Relaxed surfaces of SbSeSc4Br4 (P-3m1)

Miller indices refer to the conventional cell with roughly a = 3.9 Å, c = 19.7 Å. A slab's termination, or an adsorbate's site, needn't be the most stable one. Unless it was free, the lattice is the bulk crystal's, which may come from another functional.

A (0001) slab (4 Br, 1 Sb, 4 Sc and 1 Se atoms), relaxed in r2SCAN with the first 4 atoms held:
10
Lattice="3.9284 0 0 -1.9642 3.4021 0 0 0 31.207" pbc="T T F"
Sc 0 2.268 11.94
Br 1.964 1.134 13.604
Br 0 2.268 17.064
Sc 1.964 1.134 18.705
Br 0 2.268 7.448
Sc 1.964 1.134 9.111
Se 0 0 10.526
Sb 0 0 20.411
Sc 0 2.268 22.115
Br 1.964 1.134 23.759
